Relaxed structures from a DFT study of the aqueous equilibrium [WO2(C3H2O4)(OH)(H2O)]⁻ ⇌ [WO2(C3H2O4)(OH)2]²⁻ + H⁺; ligand, in any protonation state: malonate

They can include metastable forms and fragments. Learned potentials proposed many of the starting structures.

A dissolved species (3 C, 4 H, 8 O and 1 W atoms, charge -2, singlet), relaxed in B3LYP-D4 in a continuum of water:
16
pbc="F F F"
W -1.804 0.022 0.188
O 0.001 0.969 1.032
C 1.264 0.898 0.803
O 2.111 1.414 1.55
C 1.723 0.185 -0.463
C 1.078 -1.168 -0.74
O -0.194 -1.274 -0.597
O 1.79 -2.111 -1.123
H 1.446 0.839 -1.309
H 2.814 0.082 -0.458
O -2.79 1.118 1.13
O -1.539 -1.216 1.7
O -1.333 1.19 -1.327
O -2.956 -0.891 -0.762
H -0.924 -1.943 1.519
H -0.688 1.889 -1.142

A dissolved species (3 C, 2 H, 7 O and 1 W atoms, charge -2, singlet), relaxed in B3LYP-D4 in a continuum of water:
13
pbc="F F F"
W 0.999 1.699 0.101
O 1.31 -0.476 0.282
C 0.591 -1.503 -0.002
O 1.024 -2.664 0.021
C -0.857 -1.243 -0.403
C -1.525 -0.161 0.418
O -0.887 0.971 0.551
O -2.635 -0.332 0.92
H -1.441 -2.169 -0.36
H -0.835 -0.892 -1.45
O 2.234 1.874 1.348
O 0.246 3.301 0.054
O 1.775 1.595 -1.48

A dissolved species (3 C, 4 H, 8 O and 1 W atoms, charge -2, singlet), relaxed in B3LYP-D4 in a continuum of water:
16
pbc="F F F"
W -0.674 1.439 0.798
O 0.861 0.839 -0.629
C 0.945 -0.116 -1.491
O 1.916 -0.244 -2.252
C -0.216 -1.096 -1.572
C -0.701 -1.6 -0.222
O -0.905 -0.725 0.702
O -0.907 -2.811 -0.05
H 0.041 -1.937 -2.223
H -1.061 -0.546 -2.026
O 0.218 2.964 0.945
O 1.097 0.547 2.141
O -1.612 1.363 2.301
O -1.881 1.759 -0.449
H 0.931 -0.386 2.354
H 1.948 0.55 1.672

A dissolved species (3 C, 6 H, 9 O and 1 W atoms, charge -2, singlet), relaxed in B3LYP-D4 in a continuum of water:
19
pbc="F F F"
W 2.079 -0.102 -0.123
O -0.108 0.309 -0.602
C -1.1 -0.5 -0.585
O -1.016 -1.705 -0.925
C -2.402 0.053 -0.055
C -2.404 0.174 1.486
O -3.495 0.496 2.017
O -1.332 -0.049 2.123
H -2.567 1.065 -0.458
H -3.25 -0.579 -0.354
O 2.058 1.845 0.002
O 1.611 -1.873 -0.661
O 2.304 0.217 -2.075
O 1.282 -0.276 1.611
O 3.719 -0.364 0.357
H 0.645 -1.992 -0.894
H 0.296 -0.18 1.741
H 1.26 2.312 -0.29
H 2.419 1.147 -2.317

A dissolved species (3 C, 4 H, 8 O and 1 W atoms, charge -2, singlet), relaxed in B3LYP-D4 in a continuum of water:
16
pbc="F F F"
W 0.499 1.511 0.978
O 1.11 -0.544 0.777
C 0.612 -1.657 0.359
O 1.17 -2.746 0.552
C -0.685 -1.609 -0.432
C -1.745 -0.651 0.09
O -1.362 0.494 0.536
O -2.939 -0.982 0.046
H -0.422 -1.261 -1.447
H -1.105 -2.616 -0.525
O 2.216 1.936 0.841
O 0.604 1.177 -1.426
O 0.231 1.416 2.72
O -0.319 3.009 0.493
H 1.269 0.522 -1.695
H 0.866 2.001 -1.867

A dissolved species with 12 outer waters (3 C, 28 H, 20 O and 1 W atoms, charge -2, singlet), relaxed in B3LYP-D4 in a continuum of water:
52
pbc="F F F"
W -1.197 -0.612 -0.933
O 0.393 0.235 0.345
C 1.659 0.14 0.393
O 2.341 0.814 1.202
C 2.379 -0.766 -0.589
C 1.682 -2.066 -0.952
O 0.425 -2.051 -1.185
O 2.364 -3.106 -1.047
H 2.463 -0.184 -1.525
H 3.395 -0.971 -0.236
O -2.24 0.705 -0.399
O -1.509 -1.714 0.645
O -0.198 0.392 -2.31
O -2.145 -1.497 -2.096
H -1.318 -2.689 0.614
H 0.329 1.191 -2.051
O 1.207 2.667 -1.817
H 1.232 2.939 -0.869
H 2.134 2.523 -2.057
O -1.603 3.117 0.812
H -0.622 3.16 0.852
H -1.81 2.248 0.401
O 1.177 3.265 0.893
H 1.672 4.007 1.271
H 1.627 2.442 1.202
O -4.422 0.33 1.363
H -3.699 0.45 0.713
H -3.969 0.397 2.236
O -3.052 0.594 3.784
H -2.207 0.133 3.562
H -2.842 1.554 3.702
O 1.307 -0.95 -4.173
H 1.131 -0.465 -4.992
H 0.766 -0.482 -3.491
O -2.53 3.28 3.357
H -1.799 3.625 3.891
H -2.172 3.235 2.43
O -1.71 1.175 -4.473
H -1.171 0.9 -3.693
H -1.099 1.692 -5.019
O -1.156 -4.396 0.673
H -0.464 -4.743 0.054
H -0.863 -4.667 1.556
O 0.721 -5.273 -1.115
H 1.361 -4.513 -1.135
H 1.238 -6.034 -0.81
O -0.729 -0.744 3.05
H -0.048 -0.093 2.819
H -1.003 -1.114 2.17
O 5.083 0.879 1.22
H 5.391 0.225 0.576
H 4.098 0.817 1.182

A dissolved species with 12 outer waters (3 C, 28 H, 20 O and 1 W atoms, charge -2, singlet), relaxed in B3LYP-D4 in a continuum of water:
52
pbc="F F F"
W -0.362 0.792 -0.594
O 1.23 1.789 0.505
C 2.48 1.983 0.324
O 3.157 2.696 1.091
C 3.158 1.358 -0.886
C 2.67 -0.024 -1.294
O 1.41 -0.244 -1.314
O 3.499 -0.891 -1.634
H 2.937 2.028 -1.736
H 4.243 1.349 -0.741
O -1.55 1.736 0.294
O -0.138 -0.51 0.85
O 0.101 2.098 -1.941
O -1.32 -0.218 -1.693
H 0.332 -1.367 0.677
H 0.421 2.997 -1.67
O 2.029 -3.267 -1.916
H 2.573 -2.445 -1.882
H 1.195 -2.994 -2.363
O 2.117 -3.527 2.913
H 1.667 -3.386 2.045
H 2.449 -4.436 2.873
O 0.791 4.615 -1.139
H 0.261 4.587 -0.3
H 1.715 4.643 -0.847
O -0.712 4.323 1.134
H -1.037 3.42 0.934
H 0.019 4.195 1.785
O 1.468 3.99 2.829
H 1.886 4.833 3.059
H 2.114 3.534 2.231
O -1.747 -3.927 0.327
H -2.332 -3.155 0.106
H -2.097 -4.282 1.157
O 0.826 -3.013 0.555
H 1.286 -3.168 -0.307
H -0.079 -3.404 0.462
O -0.452 -2.512 -2.986
H -0.748 -1.688 -2.533
H -1.094 -3.184 -2.711
O -3.269 -1.801 -0.46
H -3.493 -1.159 0.255
H -2.598 -1.312 -0.982
O -3.639 0.19 1.472
H -3.037 0.824 1.029
H -3.052 -0.232 2.142
O -1.644 -0.961 3.033
H -1.736 -1.925 3.077
H -1.049 -0.801 2.252
O -3.658 0.931 -2.738
H -2.832 0.54 -2.379
H -4.361 0.379 -2.364
